Relaxed structures: amorphous SiO2/HfO2 with an oxide layer of 50% Gd and 50% Mg

Each slab has the added oxide between SiO2 below and HfO2 above. Learned potentials melted, quenched and relaxed it. DFT then relaxed only its middle, for up to 12 steps.

A slab (Gd4Hf24Mg4O106Si24), relaxed in r2SCAN:
162
Lattice="10.5 0 0 0 10.5 0 0 0 28" pbc="T T F"
O 4.413 2.258 5.158
O 3.94 5.146 5.208
O 2.058 3.404 5.347
O 4.41 7.723 5.462
O 5.436 10.142 5.549
O 2.868 0.084 5.619
O 1.858 6.798 5.617
Si 3.628 3.621 5.692
O 9.622 7.086 5.666
O 7.02 7.79 5.824
Si 4.308 0.776 5.907
O 0.536 1.276 5.856
Si 3.434 6.524 5.944
O 0.703 9.109 6.037
Si 5.616 8.594 6.113
O 10.113 3.799 6.188
Si 0.883 2.815 6.276
O 7.891 5.193 6.297
Si 0.564 7.515 6.294
Si 8.194 6.815 6.418
Si 1.424 10.497 6.355
O 8.135 2.381 7.009
Si 8.693 3.921 6.961
O 3.928 3.719 7.281
O 4.317 1.161 7.498
O 3.536 6.479 7.554
O 5.439 8.671 7.73
O 1.507 2.741 7.792
O 0.491 7.145 7.89
O 1.609 0.13 7.977
O 6.822 0.281 8.026
O 8.406 7.182 7.998
Si 4.563 2.6 8.235
Si 7.302 1.797 8.293
O 6.127 2.892 8.333
O 8.848 4.271 8.522
Si 1.221 1.483 8.779
Si 9.74 7.282 8.937
Si 6.03 9.64 8.88
Si 3.037 6.861 9.067
O 10.22 1.749 9.171
O 2.67 8.461 9.379
Si 9.332 3.061 9.574
O 4.683 10.21 9.626
O 3.918 2.837 9.688
O 1.929 5.769 9.651
O 7.982 2.166 9.753
O 9.869 8.672 9.792
O 4.402 6.624 9.899
O 6.911 8.807 9.947
O 2.138 0.855 10.078
O 9.865 6.171 10.073
Si 3.152 9.884 10.094
O 10.327 3.816 10.627
Si 0.652 5.346 10.605
Si 4.227 3.107 11.287
Si 4.767 6.16 11.38
Si 9.882 8.961 11.419
O 5.005 4.553 11.453
Si 6.913 8.376 11.537
O 9.57 0.044 11.658
O 3.157 9.817 11.702
O 5.077 1.851 11.812
O 6.177 6.911 11.78
O 8.491 8.185 12.013
O 2.832 3.18 12.108
O 0.993 5.449 12.127
Mg 2.166 1.197 12.162
O 0.602 8.445 12.3
O 6.195 9.51 12.349
O 3.664 6.596 12.503
Mg 2.515 8.492 13.045
Si 9.564 0.812 13.13
Hf 5.045 0.401 13.157
O 0.515 1.599 13.194
O 8.467 2.026 13.209
Gd 9.937 4.07 13.287
Mg 2.516 4.931 13.252
O 3.224 0.827 13.847
O 9.516 6.013 14.25
Hf 8.92 7.853 14.321
O 9.424 10.13 14.268
Gd 5.205 6.74 14.375
O 4.144 8.824 14.361
O 6.092 1.263 14.497
O 1.15 4.211 14.486
O 7.074 7.694 14.509
Hf 7.362 2.73 14.949
O 3.662 5.051 14.868
Gd 1.909 2.265 15.022
O 6.477 4.495 14.986
O 9.197 3.361 15.306
O 1.578 9.589 15.319
Hf 3.432 9.923 15.891
O 9.385 8.183 16.204
Hf 10.348 9.957 16.328
O 3.47 1.434 16.387
Gd 10.233 5.073 16.432
O 0.581 1.363 16.523
O 1.629 6.413 16.605
O 5.036 6.423 16.633
O 5.436 0.09 16.834
Hf 3.203 5.168 16.768
O 8.275 0.323 16.993
O 7.078 2.895 17.044
Hf 6.492 4.917 17.018
O 8.212 5.732 16.977
O 1.911 3.672 17.102
O 3.512 8.702 17.497
O 4.662 3.83 17.587
Si 6.84 10.256 17.554
Hf 4.694 1.857 17.908
O 0.708 9.235 17.909
O 6.777 8.713 18.048
O 9.956 3.433 18.151
Mg 8.388 7.262 18.232
Hf 8.556 2.093 18.303
Hf 1.177 2.201 18.256
Hf 1.414 7.497 18.284
Hf 4.975 7.576 18.327
O 3.24 6.345 18.715
O 10.249 6.474 18.684
O 6.615 0.931 18.765
O 10.1 0.969 18.839
O 3.021 1.277 18.816
O 6.435 6.15 18.78
O 1.362 2.262 20.395
O 4.864 2.26 20.392
O 8.364 2.26 20.393
O 1.363 7.513 20.402
O 4.862 7.511 20.397
O 8.367 7.51 20.4
O 1.365 4.987 20.595
O 4.864 4.986 20.593
O 8.366 4.985 20.592
O 1.365 10.235 20.592
O 4.865 10.234 20.589
O 8.369 10.233 20.592
Hf 3.115 0.85 20.877
Hf 6.618 0.848 20.877
Hf 10.116 0.85 20.879
Hf 3.115 6.101 20.885
Hf 6.616 6.099 20.883
Hf 10.115 6.101 20.886
Hf 1.364 3.513 21.981
Hf 4.864 3.511 21.978
Hf 8.365 3.511 21.979
Hf 1.365 8.766 21.985
Hf 4.866 8.764 21.981
Hf 8.367 8.763 21.983
O 3.117 2.219 22.348
O 6.615 2.219 22.346
O 10.112 2.217 22.351
O 3.114 4.659 22.408
O 6.615 4.659 22.406
O 10.115 4.658 22.408
O 3.12 7.47 22.357
O 6.613 7.471 22.352
O 10.113 7.468 22.361
O 3.115 9.912 22.405
O 6.617 9.911 22.404
O 10.117 9.91 22.408

A slab (Gd4Hf24Mg4O106Si24), relaxed in r2SCAN:
162
Lattice="10.5 0 0 0 10.5 0 0 0 29" pbc="T T F"
O 0.461 9.756 5.356
O 0.655 1.933 5.461
O 9.621 7.134 5.551
O 3.019 0.403 5.788
O 9.746 4.379 5.855
Si 1.363 0.512 5.965
Si 9.87 8.713 6.049
O 8.379 9.39 6.039
Si 10.28 2.947 6.446
Si 9.252 5.818 6.498
O 5.738 10.232 6.468
Si 4.124 10.233 6.846
O 7.651 5.815 6.904
O 3.642 8.702 6.906
O 8.962 2.128 6.984
O 4.944 6.432 6.982
Si 7.14 9.61 7.096
O 2.16 6.698 7.445
O 0.056 8.493 7.502
O 1.25 0.537 7.581
Si 3.674 7.267 7.617
Si 6.43 6.566 7.696
O 0.745 3.134 7.761
O 6.796 8.162 7.759
O 10.139 5.967 7.855
Si 0.728 7.141 8.097
O 7.773 0.113 8.209
O 4.055 0.388 8.339
Si 8.644 1.46 8.435
Si 0.999 1.764 8.618
O 10.084 1.191 9.203
O 6.143 5.999 9.218
O 3.961 7.389 9.212
O 7.98 2.51 9.445
O 2.301 1.958 9.521
Si 3.834 1.354 9.634
O 0.794 7.464 9.677
O 4.84 2.529 10.004
Si 5.017 6.667 10.203
O 10.248 3.28 10.832
O 3.892 0.289 10.884
Si 8.637 2.778 10.941
O 4.204 5.541 11.171
O 5.742 7.638 11.248
Si 0.779 7.748 11.251
O 7.642 3.907 11.499
O 1.432 9.182 11.598
O 2.212 3.928 11.687
Si 0.943 2.886 11.842
Gd 5.615 3.54 11.787
O 1.754 6.584 11.82
O 1.443 1.34 11.87
O 8.613 1.466 11.865
Si 2.771 5.397 12.033
O 9.827 7.59 11.98
Si 4.422 0.389 12.391
O 5.714 9.928 12.578
Si 1.556 10.418 12.649
Si 5.892 8.324 12.711
O 4.762 1.832 13.036
O 0.323 3.059 13.327
Si 8.915 7.253 13.283
O 7.42 8.06 13.286
O 3.116 10.38 13.33
O 8.582 5.686 13.377
O 3.116 5.488 13.642
O 6.07 4.897 13.781
O 4.791 7.833 13.764
O 0.447 10.296 13.786
Gd 9.153 1.279 13.941
Si 7.613 4.738 14.321
O 7.916 3.141 14.401
Mg 4.856 6.063 14.64
O 9.494 7.836 14.673
Mg 3.869 1.558 14.864
Si 0.907 3.237 14.873
Si 2.105 5.928 14.949
O 0.859 4.903 15.033
O 1.89 7.524 15.007
O 2.377 2.685 15.071
Mg 0.49 9.03 15.37
O 10.222 2.439 15.605
Gd 3.821 8.847 15.743
O 8.693 10.436 15.709
O 5.135 0.339 15.845
O 7.877 5.221 15.884
Gd 7.676 8.361 15.869
O 5.641 7.176 16.113
O 2.067 10.169 16.104
O 3.132 5.583 16.163
Mg 8.569 3.3 16.283
O 10.289 9.124 17.339
O 7.486 1.937 17.606
Hf 9.092 0.296 17.662
O 3.754 1.924 17.709
O 9.776 3.925 17.683
O 7.163 9.787 17.653
Hf 2.16 0.541 17.842
Hf 5.599 0.647 17.801
O 3.771 7.409 17.826
Hf 5.657 6.228 17.902
O 7.564 7.243 17.865
O 3.964 9.916 17.852
O 0.309 1.375 17.979
O 0.378 6.556 17.98
Hf 2.346 5.907 18.108
Hf 8.964 5.65 18.323
O 6.992 4.759 18.414
O 4.235 4.892 18.565
O 1.851 4.181 18.969
Hf 0.228 8.308 19.179
O 1.906 9.548 19.219
Hf 0.172 3.006 19.276
Hf 3.659 3.109 19.31
Hf 7.487 3.07 19.366
Hf 3.824 8.641 19.405
Hf 7.32 8.638 19.401
O 9.079 9.633 19.43
O 5.589 2.156 19.616
O 5.619 9.798 19.607
O 5.604 7.198 19.701
O 2.099 1.829 19.802
O 9.02 1.791 19.791
O 2.165 7.08 19.799
O 9.084 7.099 19.833
O 9.092 4.388 19.906
O 0.321 3.015 21.442
O 3.818 3.016 21.44
O 7.32 3.017 21.44
O 0.324 8.267 21.436
O 3.822 8.266 21.438
O 7.324 8.268 21.437
O 0.321 0.488 21.636
O 3.821 0.489 21.633
O 7.323 0.491 21.634
O 0.318 5.739 21.637
O 3.822 5.739 21.635
O 7.319 5.739 21.635
Hf 2.07 1.603 21.924
Hf 5.572 1.604 21.922
Hf 9.072 1.604 21.925
Hf 2.07 6.853 21.92
Hf 5.571 6.855 21.921
Hf 9.069 6.853 21.922
Hf 0.319 4.267 23.026
Hf 3.82 4.267 23.024
Hf 7.318 4.267 23.024
Hf 0.321 9.515 23.023
Hf 3.821 9.517 23.022
Hf 7.322 9.518 23.022
O 2.071 0.162 23.45
O 5.57 0.163 23.447
O 2.071 2.971 23.397
O 5.57 2.971 23.395
O 9.072 2.972 23.397
O 2.07 5.413 23.448
O 5.57 5.413 23.449
O 2.07 8.221 23.391
O 5.573 8.223 23.392
O 9.071 8.222 23.393
O 9.07 0.164 23.451
O 9.067 5.413 23.451

A slab (Gd4Hf24Mg4O106Si24), relaxed in r2SCAN:
162
Lattice="10.5 0 0 0 10.5 0 0 0 29" pbc="T T F"
O 3.448 8.718 5.378
O 0.634 7.739 5.533
O 6.03 9.548 5.508
O 8.596 8.468 5.867
O 4.009 0.845 5.975
O 7.993 0.663 6.14
Si 2.166 7.961 6.104
Si 4.506 9.771 6.09
O 9.42 3.087 6.258
O 9.349 5.873 6.35
O 2.666 6.396 6.33
Si 7.485 9.611 6.281
O 3.148 3.468 6.442
Si 9.773 7.464 6.423
O 10.472 0.589 6.524
Si 9.185 1.55 6.818
Si 3.411 1.947 7.037
Si 2.521 4.906 7.038
Si 9.834 4.478 7.064
O 0.948 4.583 7.212
O 1.863 9.152 7.219
Si 1.078 0.036 7.58
O 2.069 1.305 7.696
O 4.611 9.432 7.687
O 7.209 9.273 7.844
O 10.144 7.732 7.999
O 4.399 2.02 8.335
O 8.902 1.745 8.418
O 3.348 5.159 8.396
O 9.188 4.302 8.552
Si 5.838 8.989 8.642
O 0.243 10.16 8.92
O 5.655 7.423 9.03
Si 0.19 8.555 9.257
Si 9.202 2.93 9.476
Si 4.721 1.05 9.592
O 1.675 8.112 9.659
O 5.793 10.308 9.673
O 3.326 0.317 9.983
Si 3.294 4.986 10.015
O 0.144 2.877 10.198
O 2.71 3.52 10.444
O 4.792 5.408 10.528
O 9.719 8.17 10.482
O 8.087 2.598 10.634
Si 5.231 6.99 10.624
O 5.043 2.098 10.817
O 2.281 5.978 10.754
Si 2.274 7.629 11.092
O 3.907 7.866 11.12
Si 1.372 3.038 11.255
Si 2.79 0.242 11.469
O 1.697 1.45 11.706
O 6.378 7.324 11.673
O 1.981 9.439 11.84
Si 10.009 7.774 12.023
Si 7.976 2.425 12.235
O 1.071 7.325 12.254
Si 4.954 1.869 12.4
O 4.037 0.481 12.61
O 0.999 3.821 12.579
O 9.308 6.468 12.655
O 6.518 1.773 12.844
O 8.171 3.929 12.771
O 9.389 9.024 12.851
O 8.925 1.405 13.054
Gd 0.351 0.168 13.267
Mg 0.54 5.545 13.302
O 4.162 2.923 13.378
Gd 7.533 7.589 13.451
Si 8.276 4.376 14.329
O 1.948 1.578 14.435
O 7.364 5.7 14.602
O 2.019 6.261 14.622
O 1.454 9.525 14.621
Si 3.215 2.53 14.66
Mg 3.163 10.332 14.823
O 9.811 4.551 14.859
Gd 7.735 0.993 15.034
O 7.405 3.233 15.154
O 7.169 9.109 15.16
Mg 0.488 3.026 15.326
O 2.421 3.807 15.323
O 9.701 8.069 15.543
Si 2.878 5.371 15.627
O 4.156 1.631 15.694
O 9.731 1.554 15.7
O 4.463 5.15 15.898
Mg 6.347 4.699 15.994
Gd 1.34 7.997 16.024
O 3.695 8.912 16.031
Hf 8.268 8.458 16.658
O 2.477 5.882 17.139
O 8.211 0.046 17.239
O 7.729 6.393 17.262
O 0.375 3.403 17.491
O 5.689 3.495 17.615
O 0.401 10.373 17.582
O 5.676 10.411 17.572
Hf 9.64 1.482 17.733
O 8.373 3.303 17.68
O 0.016 6.711 17.688
Hf 4.528 1.635 17.768
Hf 4.309 8.844 17.834
Hf 9.334 5.092 17.889
O 5.086 6.893 17.935
Hf 4.178 5.005 18.133
O 3.177 3.07 18.18
O 3.269 0.227 18.462
O 2.459 8.314 18.454
O 7.888 8.508 18.803
Hf 1.355 6.761 19.145
Hf 6.757 6.824 19.134
Hf 7.011 10.329 19.122
Hf 7.04 3.291 19.205
Hf 1.494 3.457 19.17
Hf 1.457 10.113 19.15
O 8.181 1.484 19.361
O 8.029 5.146 19.429
O 0.558 1.6 19.54
O 2.704 5.19 19.507
O 5.593 1.648 19.562
O 0.15 4.996 19.602
O 5.529 5.026 19.671
O 5.529 8.698 19.67
O 0.354 8.509 19.753
O 1.464 3.333 21.29
O 6.714 3.323 21.291
O 1.466 6.821 21.285
O 6.715 6.825 21.288
O 1.466 10.324 21.289
O 6.716 10.319 21.29
O 4.189 3.322 21.484
O 9.437 3.327 21.481
O 4.19 6.822 21.481
O 9.44 6.825 21.478
O 4.19 10.321 21.481
O 9.442 10.327 21.484
Hf 0.054 1.578 21.774
Hf 5.305 1.572 21.775
Hf 0.057 5.076 21.771
Hf 5.305 5.074 21.774
Hf 0.057 8.573 21.769
Hf 5.308 8.572 21.774
Hf 2.72 3.324 22.872
Hf 7.971 3.324 22.874
Hf 2.721 6.821 22.87
Hf 7.974 6.822 22.871
Hf 2.722 10.321 22.872
Hf 7.972 10.322 22.873
O 1.428 1.579 23.243
O 6.677 1.573 23.244
O 1.429 5.079 23.247
O 6.68 5.076 23.244
O 1.43 8.573 23.241
O 6.681 8.574 23.248
O 3.868 1.57 23.297
O 9.118 1.575 23.299
O 3.87 5.072 23.298
O 9.121 5.074 23.297
O 3.87 8.571 23.298
O 9.122 8.572 23.294

A slab (Gd4Hf24Mg4O106Si24), relaxed in r2SCAN:
162
Lattice="10.5 0 0 0 10.5 0 0 0 29" pbc="T T F"
O 6.463 9.793 5.428
O 0.962 0.732 5.482
O 8.982 10.395 5.489
O 3.79 0.089 5.71
O 9.45 2.54 5.73
O 8.366 7.775 5.666
O 7.145 3.904 5.809
O 9.337 5.275 6.039
Si 7.912 9.303 6.007
Si 9.97 1.032 6.089
O 4.889 5.607 6.112
O 4.597 8.189 6.156
Si 2.286 0.317 6.346
Si 5.062 9.721 6.266
O 4.737 3.018 6.352
Si 8.681 3.822 6.377
Si 5.747 4.28 6.544
Si 9.066 6.73 6.721
Si 4.341 6.861 7.017
O 0.046 7.358 7.051
O 1.889 9.407 7.057
O 2.49 1.681 7.219
O 2.732 6.909 7.362
Si 3.699 2.698 7.542
Si 1.471 7.931 7.615
O 7.829 9.237 7.641
O 9.979 0.842 7.705
O 5.452 10.163 7.805
O 8.748 3.639 7.997
O 8.011 6.479 7.98
O 3.157 4.156 8.082
O 6.177 4.528 8.095
O 5.326 6.929 8.327
O 0.675 4.201 8.721
Si 6.609 5.971 8.701
Si 6.807 9.943 8.695
O 4.516 2.015 8.761
O 7.67 0.799 9.08
Si 9.324 0.724 9.153
O 1.283 8.128 9.235
Si 9.728 3.674 9.296
Si 2.173 4.087 9.407
O 9.819 9.835 9.788
O 9.692 2.112 9.924
O 6.342 9.323 10.096
O 2.527 2.68 10.161
Si 3.983 1.869 10.277
O 6.763 6.095 10.286
Si 0.46 8.839 10.43
O 9.139 4.49 10.518
O 3.586 0.332 10.64
O 2.329 5.177 10.611
O 5.206 2.36 11.167
Gd 7.338 2.407 11.319
O 10.216 7.812 11.441
O 1.262 9.885 11.402
O 8.004 0.18 11.737
Si 6.778 9.616 11.65
Mg 9.748 5.861 11.791
Si 6.807 6.648 11.808
Si 2.788 10.24 11.915
O 7.531 8.135 12.004
Si 2.271 4.993 12.255
O 5.317 6.871 12.35
O 3.331 8.79 12.361
O 7.819 5.657 12.566
Mg 9.235 9.156 12.617
O 3.045 3.642 12.739
O 0.718 4.934 12.746
O 5.736 9.825 12.809
O 2.698 0.935 13.028
O 2.904 6.298 12.977
Si 3.995 7.505 13.1
O 7.128 2.951 13.268
Si 3.069 2.371 13.775
Hf 7.849 4.438 14.282
O 8.806 9.55 14.441
O 4.452 2.221 14.584
O 4.332 7.862 14.635
O 9.295 5.957 14.73
Gd 6.588 9.181 14.787
O 1.916 2.718 14.886
Gd 0.501 4.54 15.029
O 9.236 3.114 15.053
O 6.821 5.583 15.447
O 6.961 0.626 15.628
Gd 9.223 0.921 15.684
O 1.749 5.955 16.141
Hf 5.547 1.812 16.189
Mg 3.214 7.339 16.167
Hf 8.255 6.542 16.423
Mg 2.311 2.041 16.655
O 6.939 8.067 16.703
O 6.295 3.453 16.832
O 0.757 0.95 16.855
O 3.9 1.051 17.036
O 9.576 5.133 17.176
O 1.857 8.161 17.535
O 9.59 7.778 17.672
O 4.399 7.861 17.657
O 3.972 4.49 17.823
Hf 0.823 6.481 17.811
O 9.017 0.779 17.952
O 7.295 5.925 18.243
O 6.097 0.991 18.317
Hf 5.887 4.367 18.521
O 0.903 4.46 18.545
Hf 6.172 7.733 18.559
Hf 0.635 0.814 18.764
O 2.309 2.236 18.806
Hf 4.077 0.932 19.028
Hf 9.385 4.376 19.025
O 7.644 3.229 19.121
Hf 3.085 8.265 19.104
O 7.737 8.836 19.224
O 2.364 10.196 19.167
Hf 7.753 1.229 19.279
Hf 2.757 4.283 19.279
O 2.294 6.357 19.33
Si 9.235 8.165 19.279
O 10.148 2.521 19.63
O 5.225 6.18 19.636
O 9.886 6.46 19.625
O 4.871 9.507 19.605
O 10.255 9.467 19.619
O 4.828 2.841 19.66
O 3.664 0.948 21.235
O 8.917 0.954 21.221
O 3.665 4.438 21.242
O 8.918 4.45 21.221
O 3.667 7.936 21.234
O 8.92 7.948 21.218
O 0.942 0.95 21.43
O 6.188 0.95 21.418
O 0.943 4.448 21.433
O 6.19 4.448 21.424
O 6.191 7.946 21.415
O 0.946 7.95 21.425
Hf 5.07 2.698 21.72
Hf 10.327 2.7 21.713
Hf 5.073 6.196 21.72
Hf 10.328 6.2 21.709
Hf 5.074 9.696 21.712
Hf 10.329 9.7 21.71
Hf 2.41 0.946 22.821
Hf 7.658 0.951 22.803
Hf 2.408 4.445 22.826
Hf 7.662 4.45 22.806
Hf 2.41 7.945 22.819
Hf 7.661 7.949 22.801
O 1.258 2.697 23.25
O 3.701 2.69 23.199
O 6.51 2.7 23.24
O 8.949 2.704 23.178
O 1.257 6.2 23.246
O 3.7 6.194 23.194
O 6.51 6.203 23.24
O 8.949 6.204 23.173
O 1.259 9.698 23.247
O 3.701 9.691 23.183
O 6.51 9.7 23.233
O 8.949 9.7 23.171

A slab (Gd4Hf24Mg4O106Si24), relaxed in r2SCAN:
162
Lattice="10.5 0 0 0 10.5 0 0 0 29" pbc="T T F"
O 3.967 4.629 5.427
O 3.258 1.998 5.662
O 1.226 3.705 5.719
O 4.621 7.228 5.76
Si 2.859 3.557 6.022
O 6.643 5.344 6.09
Si 5.016 5.669 6.174
O 6.356 9.007 6.425
O 9.648 1.973 6.491
O 9.304 4.615 6.47
O 8.404 7.239 6.528
O 3.869 9.921 6.479
Si 10.417 3.417 6.701
Si 4.815 8.59 6.694
O 8.76 9.915 6.652
Si 3.644 0.997 6.909
Si 8.084 5.656 6.855
Si 7.81 8.662 7.057
Si 8.967 0.831 7.439
O 5.014 1.647 7.498
O 2.965 3.715 7.634
O 4.716 5.544 7.752
O 7.546 1.38 7.998
O 2.458 1.23 8.051
O 0.539 3.223 8.22
O 4.599 8.04 8.224
O 2.336 6.853 8.408
O 8.011 5.58 8.484
Si 6.07 1.26 8.645
Si 2.073 2.758 8.586
Si 3.93 6.607 8.65
O 9.85 0.458 8.734
O 7.625 8.585 8.69
O 5.637 10.237 9.013
O 10.43 6.488 9.208
O 0.984 8.976 9.299
Si 1.229 7.403 9.449
Si 9.023 5.898 9.72
Si 6.554 9.15 9.781
Si 0.274 10.271 9.882
O 5.924 2.159 10.011
O 2.401 2.933 10.148
O 3.947 5.996 10.16
O 5.63 8.117 10.612
O 1.289 0.744 10.65
O 9.388 4.636 10.671
O 8.258 6.939 10.735
O 7.417 9.948 10.898
O 1.733 7.169 10.959
O 9.945 9.575 11.077
O 3.908 1.066 11.265
Si 2.412 1.728 11.277
Si 5.254 1.959 11.497
Si 2.953 6.218 11.452
Si 8.64 9.798 11.921
O 8.013 3.158 12.209
Si 9.152 4.292 12.238
O 2.32 4.993 12.231
Si 5.217 7.922 12.172
O 4.797 3.286 12.344
Si 7.998 6.984 12.319
O 6.332 1.278 12.515
O 3.862 7.114 12.454
O 2.13 2.195 12.792
O 6.442 6.924 12.774
O 8.813 0.608 12.855
O 8.437 8.472 12.885
O 8.723 5.711 12.997
Si 7.728 1.848 13.105
O 5.292 9.23 13.057
O 10.325 3.767 13.158
Hf 1.693 3.906 13.761
Si 4.843 3.448 13.991
O 6.204 4.25 14.31
O 3.593 4.329 14.586
O 7.86 2.037 14.676
Gd 6.47 8.64 14.738
O 4.808 2.031 14.789
O 1.162 10.381 14.918
O 1.215 5.615 15.085
Gd 9.889 0.868 15.412
O 5.167 6.81 15.416
Gd 2.983 0.737 15.481
O 1.307 2.699 15.531
O 8.195 7.045 15.458
Hf 6.715 5.586 15.583
Mg 6.393 1.143 15.673
Mg 3.258 6.004 15.699
O 7.831 10.107 15.737
Hf 9.97 5.968 15.914
O 8.603 4.534 16.02
O 5.101 9.938 15.999
O 3.133 7.333 17.291
O 10.168 7.408 17.342
O 6.661 2.125 17.411
O 9.844 2.29 17.423
Hf 1.368 3.308 17.434
O 6.297 4.768 17.364
Gd 8.402 8.841 17.433
O 10.213 10.17 17.393
O 3.086 2.081 17.453
O 2.844 9.938 17.482
O 6.392 7.701 17.594
Hf 4.568 8.781 17.556
Hf 8.159 3.506 17.732
O 2.822 4.724 17.67
O 0.054 4.92 17.725
Mg 1.206 8.909 17.925
Mg 4.576 3.607 18.059
O 4.938 10.3 18.888
Hf 3.006 0.831 19.033
Hf 10.023 0.904 19.001
O 8.213 5.113 18.987
Hf 6.44 6.246 19.017
Hf 3.141 6.273 19.021
O 8.137 10.422 18.996
Hf 6.493 1.067 19.123
Hf 9.911 6.326 19.097
O 1.246 2.418 19.341
O 4.79 5.152 19.331
O 1.24 10.353 19.424
O 4.763 2.287 19.545
O 8.232 2.428 19.527
O 1.274 7.28 19.456
O 8.341 7.561 19.488
O 4.635 7.657 19.469
O 3.01 1.177 21.148
O 6.507 1.179 21.146
O 10.006 1.177 21.143
O 3.01 6.427 21.146
O 6.503 6.428 21.148
O 10.008 6.426 21.144
O 3.011 3.704 21.339
O 6.505 3.705 21.34
O 10.01 3.702 21.339
O 3.011 8.954 21.34
O 6.506 8.956 21.338
O 10.008 8.954 21.339
Hf 1.26 2.588 21.627
Hf 4.758 2.587 21.631
Hf 8.257 2.588 21.628
Hf 1.258 7.84 21.625
Hf 4.759 7.837 21.629
Hf 8.257 7.84 21.628
Hf 3.01 5.174 22.73
Hf 6.507 5.173 22.732
Hf 10.01 5.174 22.727
Hf 3.011 10.423 22.731
Hf 6.509 10.425 22.73
Hf 10.009 10.427 22.728
O 1.255 1.22 23.1
O 4.762 1.218 23.106
O 8.261 1.218 23.103
O 1.256 6.468 23.097
O 4.758 6.467 23.104
O 8.26 6.465 23.098
O 1.262 4.026 23.154
O 4.757 4.024 23.161
O 8.258 4.024 23.154
O 1.261 9.278 23.152
O 4.759 9.275 23.157
O 8.257 9.276 23.154

A slab (Gd4Hf24Mg4O106Si24), relaxed in r2SCAN:
162
Lattice="10.5 0 0 0 10.5 0 0 0 29" pbc="T T F"
O 2.502 4.258 5.364
O 5.231 5.897 5.586
O 10.445 3.09 5.782
Si 3.899 4.96 6.013
O 7.493 2.953 6.208
O 7.966 6.501 6.243
O 4.702 3.563 6.341
Si 1.437 3.488 6.377
Si 9.06 3.06 6.723
Si 6.396 6.218 6.73
O 0.376 6.528 6.756
O 2.119 2.193 7.041
O 3.147 6.063 6.986
Si 6.14 3.351 7.09
Si 9.309 6.097 7.126
O 9.16 4.525 7.367
O 5.918 7.503 7.586
O 1.319 4.409 7.737
O 6.425 4.864 7.667
Si 1.668 5.991 7.676
O 9.197 1.808 7.756
O 5.834 2.175 8.16
O 5.696 10.062 8.324
O 3.481 0.656 8.406
Si 2.323 1.757 8.594
O 9.209 6.753 8.574
Si 6.169 8.598 8.745
Si 5.029 0.92 8.824
O 7.749 8.847 8.937
O 0.892 1.212 9.115
Si 9.854 1.72 9.239
O 1.892 6.64 9.156
O 2.845 2.973 9.499
Si 8.935 7.964 9.597
O 10.215 8.73 10.136
O 9.541 3.091 10.151
O 5.777 8.023 10.228
O 9.126 0.808 10.444
O 5.102 1.096 10.465
Si 2.3 6.285 10.627
O 3.906 6.26 10.628
O 8.258 7.26 10.927
Si 2.745 3.331 11.073
O 1.883 4.783 11.215
Si 8.783 2.188 11.336
Si 6.709 7.239 11.329
O 7.172 2.352 11.445
O 4.303 3.782 11.411
O 6.244 5.682 11.537
Si 4.695 5.314 11.664
O 1.645 7.255 11.708
Si 5.939 1.375 11.834
O 2.124 2.238 11.977
Gd 0.217 8.806 12.202
O 6.514 10.448 12.4
O 9.36 2.291 12.832
O 6.547 7.895 12.792
O 4.019 5.711 13.122
O 4.254 9.157 13.059
O 5.177 1.947 13.159
Si 5.859 9.26 13.308
O 1.788 10.159 13.366
Gd 1.474 5.774 13.488
O 9.853 7.162 13.451
Mg 1.682 1.683 13.726
Si 2.927 9.198 14.016
O 0.96 3.669 14.328
O 2.166 7.782 14.276
O 8.663 4.963 14.578
Si 4.798 2.419 14.667
Hf 9.528 3.052 14.715
O 5.253 4.062 14.748
Si 4.344 5.454 14.709
Si 9.431 6.422 14.834
O 3.2 2.251 14.937
O 6.215 9.438 14.883
O 0.234 1.278 15.189
O 2.872 5.304 15.31
O 5.226 6.673 15.299
O 0.388 6.106 15.466
O 3.504 9.525 15.521
Mg 7.3 0.489 15.889
O 5.466 1.549 15.862
O 8.149 2.344 15.941
O 8.471 7.097 15.951
Gd 6.895 5.356 16.149
O 9.136 9.824 16.23
Hf 1.719 3.858 16.319
Si 10.384 0.33 16.452
Gd 1.735 7.569 16.544
Hf 5.268 8.504 16.535
Mg 3.561 0.831 16.578
O 10.252 3.651 16.633
O 1.134 9.959 17.111
O 4.719 4.628 17.404
O 6.876 9.63 17.37
O 2.506 2.423 17.477
O 3.735 7.406 17.544
O 1.651 5.357 17.69
O 6.643 7.15 17.69
O 10.032 1.192 17.834
Hf 8.541 8.212 17.823
O 4.41 9.863 17.828
Hf 8.961 2.974 18.047
O 0.043 7.661 18.009
O 7.422 4.473 18.057
Mg 5.852 3.207 18.339
O 7.356 1.811 18.555
Hf 6.11 0.266 18.841
O 4.729 1.679 18.897
Hf 3.65 5.405 18.898
Hf 0.396 10.207 19.133
Hf 0.331 6.038 19.287
O 8.685 6.702 19.295
O 9.748 4.237 19.386
Hf 3.719 8.364 19.396
O 9.007 9.515 19.439
Hf 2.902 2.261 19.483
Hf 6.805 5.958 19.465
O 2.219 6.767 19.63
O 4.989 6.75 19.665
O 1.369 1.247 19.769
O 2.297 4.106 19.833
O 2.027 9.315 19.834
O 5.431 4.346 19.884
O 5.456 9.325 19.981
O 0.192 2.724 21.487
O 3.689 2.724 21.487
O 7.191 2.727 21.486
O 0.193 7.975 21.489
O 3.691 7.975 21.49
O 7.194 7.976 21.489
O 0.196 0.001 21.683
O 3.695 0 21.683
O 7.196 0.002 21.68
O 0.198 5.252 21.683
O 3.696 5.251 21.683
O 7.197 5.253 21.681
Hf 1.946 4.136 21.973
Hf 5.446 4.138 21.97
Hf 8.946 4.138 21.971
Hf 1.945 9.387 21.974
Hf 5.445 9.388 21.972
Hf 8.945 9.388 21.973
Hf 0.196 1.473 23.071
Hf 3.696 1.474 23.071
Hf 7.197 1.474 23.069
Hf 0.198 6.723 23.073
Hf 3.698 6.721 23.073
Hf 7.198 6.723 23.072
O 1.942 2.766 23.446
O 5.443 2.768 23.442
O 8.943 2.768 23.442
O 1.943 8.016 23.448
O 5.444 8.017 23.445
O 8.946 8.017 23.446
O 1.947 0.325 23.497
O 5.448 0.326 23.496
O 8.946 0.326 23.496
O 1.949 5.575 23.498
O 5.449 5.576 23.497
O 8.947 5.576 23.496
